Relaxed crystal structures

Ag5SbS4Cl2 (Amm2), relaxed in r2SCAN+rVV10:
{"group": "Amm2", "cell": {"a": 7.635, "b": 11.579, "c": 6.109}, "sites": [["Ag", "2a", 0, 0, 0], ["Ag", "8f", 0.2696, 0.1975, 0.4534], ["Sb", "2b", 0.5, 0, 0.051], ["S", "4c", 0.2463, 0, 0.2736], ["S", "4e", 0.5, 0.1642, 0.819], ["Cl", "4d", 0, 0.1704, 0.7194]]}

NaAg2SbS4 (I222), relaxed in r2SCAN+rVV10:
{"group": "I222", "cell": {"a": 7.081, "b": 6.895, "c": 7.624}, "sites": [["Sb", "2a", 0, 0, 0], ["Na", "2c", 0, 0, 0.5], ["Ag", "4j", 0, 0.5, 0.1983], ["S", "8k", 0.1927, 0.1983, 0.1758]]}

Ag3SbS3 (R3c), relaxed in r2SCAN+rVV10:
{"group": "R3c", "cell": {"a": 7.821, "c": 16.276}, "sites": [["Sb", "6a", 0, 0, 0], ["S", "18b", 0.2727, 0.2987, 0.0761], ["Ag", "18b", 0.4631, 0.1129, 0.0791]]}

Ag3SbS3 (R3), relaxed in r2SCAN+rVV10:
{"group": "R3", "cell": {"a": 7.238, "c": 10.935}, "sites": [["Sb", "3a", 0, 0, 0.5], ["S", "9b", 0.2564, 0.2959, 0.366], ["Ag", "9b", 0.4565, 0.0921, 0.3948]]}

Ag2CuSbS3 (Cc), relaxed in r2SCAN+rVV10:
{"group": "Cc", "cell": {"a": 8.357, "b": 10.6, "c": 8.966, "beta": 132.64}, "sites": [["Ag", "4a", 0.5668, 0.1136, 0.9212], ["Ag", "4a", 0.369, 0.1624, 0.4359], ["Cu", "4a", 0.0171, 0.6973, 0.2178], ["Sb", "4a", -0.0208, 0.0109, -0.0003], ["S", "4a", 0.8234, 0.1782, 0.281], ["S", "4a", 0.8174, 0.8324, 0.2233], ["S", "4a", 0.3412, 0.9944, 0.6009]]}

Ag2AuSbS3 (Cc), relaxed in r2SCAN+rVV10:
{"group": "Cc", "cell": {"a": 7.995, "b": 11.222, "c": 9.031, "beta": 129.52}, "sites": [["Ag", "4a", 0.5668, 0.0837, 0.9212], ["Ag", "4a", 0.5041, 0.178, 0.4749], ["Au", "4a", 0.1968, 0.7579, 0.229], ["Sb", "4a", 0.0531, -0.0117, -0.0476], ["S", "4a", 0.9414, 0.1653, 0.2056], ["S", "4a", 0.9384, 0.8292, 0.2473], ["S", "4a", 0.4364, 1.0065, 0.6026]]}

LiAg2SbS3 (Cc), relaxed in r2SCAN+rVV10:
{"group": "Cc", "cell": {"a": 8.677, "b": 10.901, "c": 8.749, "beta": 133.8}, "sites": [["Ag", "4a", 0.5668, 0.1184, 0.9212], ["Ag", "4a", 0.3313, 0.1823, 0.441], ["Li", "4a", 0.0968, 0.683, 0.3325], ["Sb", "4a", 0.0137, 0.0124, 0.0168], ["S", "4a", 0.8494, 0.1719, 0.2945], ["S", "4a", 0.8302, 0.8323, 0.2362], ["S", "4a", 0.3528, 0.9914, 0.6018]]}

AgSbS2 (P-1), relaxed in r2SCAN+rVV10:
{"group": "P-1", "cell": {"a": 4.323, "b": 6.812, "c": 6.465, "alpha": 82.73, "beta": 104.7, "gamma": 101.09}, "sites": [["Ag", "1b", 0, 0, 0.5], ["Ag", "1h", 0.5, 0.5, 0.5], ["Sb", "2i", 0.214, 0.2666, -0.0129], ["S", "2i", 0.2843, 0.9259, 0.2293], ["S", "2i", -0.0064, 0.3768, 0.2648]]}

LiAg2SbS3 (Cc), relaxed in r2SCAN+rVV10:
{"group": "Cc", "cell": {"a": 8.547, "b": 10.945, "c": 8.556, "beta": 132.6}, "sites": [["Li", "4a", 0.483, 0.1136, 0.928], ["Ag", "4a", 0.3425, 0.191, 0.4649], ["Ag", "4a", 0.0766, 0.7148, 0.3002], ["Sb", "4a", -0.0098, -0.0053, 0.0057], ["S", "4a", 0.8316, 0.1797, 0.257], ["S", "4a", 0.7972, 0.8445, 0.2306], ["S", "4a", 0.3367, 0.9978, 0.6054]]}
